Relaxed surfaces of TiHfSe4 (P2/m)

Miller indices refer to the conventional cell with roughly a = 6.3 Å, b = 3.6 Å, c = 6.1 Å, beta = 89.9°. A slab's termination, or an adsorbate's site, needn't be the most stable one. Unless it was free, the lattice is the bulk crystal's, which may come from another functional.

A (001) slab (2 Hf, 8 Se and 2 Ti atoms), relaxed in RPBE:
12
Lattice="3.657 0 0 0 6.3348 0 0 0 24.2979" pbc="T T F"
Se 1.828 1.082 6.422
Se 0 4.369 6.375
Ti 0 0.087 7.982
Hf 1.828 3.254 7.981
Se 1.828 5.424 9.541
Se 0 2.138 9.587
Se 0 4.184 14.711
Se 1.828 0.898 14.757
Hf 1.828 3.068 16.317
Ti 0 6.235 16.316
Se 0 1.953 17.923
Se 1.828 5.24 17.876

A (001) slab with H added as an adsorbate (1 H, 4 Hf, 16 Se and 4 Ti atoms), relaxed in RPBE with the first 12 atoms held:
25
Lattice="-7.3139 0 0 -3.657 -6.3348 0 0 0 24.2979" pbc="T T F"
Se -7.314 -1.966 5.125
Se -3.657 -1.966 5.125
Se -9.142 -5.253 5.172
Se -5.485 -5.253 5.172
Ti -7.314 -6.248 6.732
Ti -3.657 -6.248 6.732
Hf -5.485 -3.081 6.731
Hf -1.828 -3.081 6.731
Se -7.314 -4.197 8.337
Se -3.657 -4.197 8.337
Se -5.485 -0.911 8.291
Se -1.828 -0.911 8.291
Se -9.097 -5.494 13.358
Se -7.278 -2.189 13.439
Se -3.602 -2.189 13.44
Se -5.44 -5.517 13.506
Hf -9.097 -3.407 14.963
Hf -5.44 -3.34 14.993
Ti -7.147 -0.1 15.007
Ti -3.733 -0.1 15.007
Se -1.783 -1.141 16.477
Se -7.283 -4.416 16.631
Se -3.597 -4.416 16.632
Se -5.44 -1.149 16.599
H -1.783 -1.219 17.959

A (001) slab with H added as an adsorbate (1 H, 4 Hf, 16 Se and 4 Ti atoms), relaxed in RPBE with the first 12 atoms held:
25
Lattice="-7.3139 0 0 -3.657 -6.3348 0 0 0 24.2979" pbc="T T F"
Se -7.314 -1.966 5.125
Se -3.657 -1.966 5.125
Se -9.142 -5.253 5.172
Se -5.485 -5.253 5.172
Ti -7.314 -6.248 6.732
Ti -3.657 -6.248 6.732
Hf -5.485 -3.081 6.731
Hf -1.828 -3.081 6.731
Se -7.314 -4.197 8.337
Se -3.657 -4.197 8.337
Se -5.485 -0.911 8.291
Se -1.828 -0.911 8.291
Se -9.144 -5.408 13.392
Se -5.484 -5.408 13.392
Se -7.314 -2.102 13.379
Se -3.657 -2.129 13.379
Ti -7.314 -6.323 14.913
Hf -9.144 -3.244 14.957
Hf -5.484 -3.244 14.957
Ti -7.314 -0.043 14.963
Se -7.314 -4.365 16.57
Se -3.657 -4.342 16.575
Se -5.515 -1.108 16.626
Se -1.799 -1.108 16.626
H -3.657 -0.975 16.612

A (001) slab with H added as an adsorbate (1 H, 4 Hf, 16 Se and 4 Ti atoms), relaxed in RPBE with the first 12 atoms held:
25
Lattice="-7.3139 0 0 -3.657 -6.3348 0 0 0 24.2979" pbc="T T F"
Se -7.314 -1.966 5.125
Se -3.657 -1.966 5.125
Se -9.142 -5.253 5.172
Se -5.485 -5.253 5.172
Ti -7.314 -6.248 6.732
Ti -3.657 -6.248 6.732
Hf -5.485 -3.081 6.731
Hf -1.828 -3.081 6.731
Se -7.314 -4.197 8.337
Se -3.657 -4.197 8.337
Se -5.485 -0.911 8.291
Se -1.828 -0.911 8.291
Se -9.142 -5.482 13.403
Se -7.314 -2.205 13.42
Se -3.657 -2.205 13.42
Se -5.485 -5.526 13.481
Hf -9.142 -3.386 14.955
Hf -5.485 -3.343 15.013
Ti -7.253 -0.161 14.997
Ti -3.718 -0.161 14.997
Se -7.333 -4.435 16.625
Se -3.638 -4.435 16.625
Se -5.485 -1.172 16.589
Se -1.828 -0.957 16.749
H -1.828 -2.479 17.003

A (001) slab (4 Hf, 16 Se and 4 Ti atoms), relaxed in RPBE with the first 12 atoms held:
24
Lattice="-7.3139 0 0 -3.657 -6.3348 0 0 0 24.2979" pbc="T T F"
Se -7.314 -1.966 5.125
Se -3.657 -1.966 5.125
Se -9.142 -5.253 5.172
Se -5.485 -5.253 5.172
Ti -7.314 -6.248 6.732
Ti -3.657 -6.248 6.732
Hf -5.485 -3.081 6.731
Hf -1.828 -3.081 6.731
Se -7.314 -4.197 8.337
Se -3.657 -4.197 8.337
Se -5.485 -0.911 8.291
Se -1.828 -0.911 8.291
Se -9.111 -5.513 13.435
Se -5.421 -5.512 13.435
Se -7.266 -2.268 13.377
Se -3.61 -2.193 13.396
Hf -9.063 -3.342 14.997
Hf -5.469 -3.341 14.998
Ti -3.61 -0.262 15.033
Ti -7.267 -0.087 14.966
Se -3.609 -4.491 16.599
Se -7.267 -4.417 16.618
Se -5.421 -1.172 16.562
Se -1.797 -1.172 16.561
